Relaxed crystal structures

AgBiTe2 (Fd-3m), relaxed in r2SCAN:
{"group": "Fd-3m", "origin": 2, "cell": {"a": 12.384}, "sites": [["Ag", "16c", 0, 0, 0], ["Bi", "16d", 0.5, 0.5, 0.5], ["Te", "32e", 0.2448, 0.2448, 0.2448]]}

NaBa3AgTe3 (Pm-3m), relaxed in r2SCAN:
{"group": "Pm-3m", "cell": {"a": 6.919}, "sites": [["Na", "1a", 0, 0, 0], ["Ba", "3c", 0, 0.5, 0.5], ["Ag", "1b", 0.5, 0.5, 0.5], ["Te", "3d", 0.5, 0, 0]]}

YAgTe2 (Fd-3m), relaxed in r2SCAN:
{"group": "Fd-3m", "origin": 2, "cell": {"a": 12.343}, "sites": [["Ag", "16c", 0, 0, 0], ["Y", "16d", 0.5, 0.5, 0.5], ["Te", "32e", 0.2491, 0.2491, 0.2491]]}
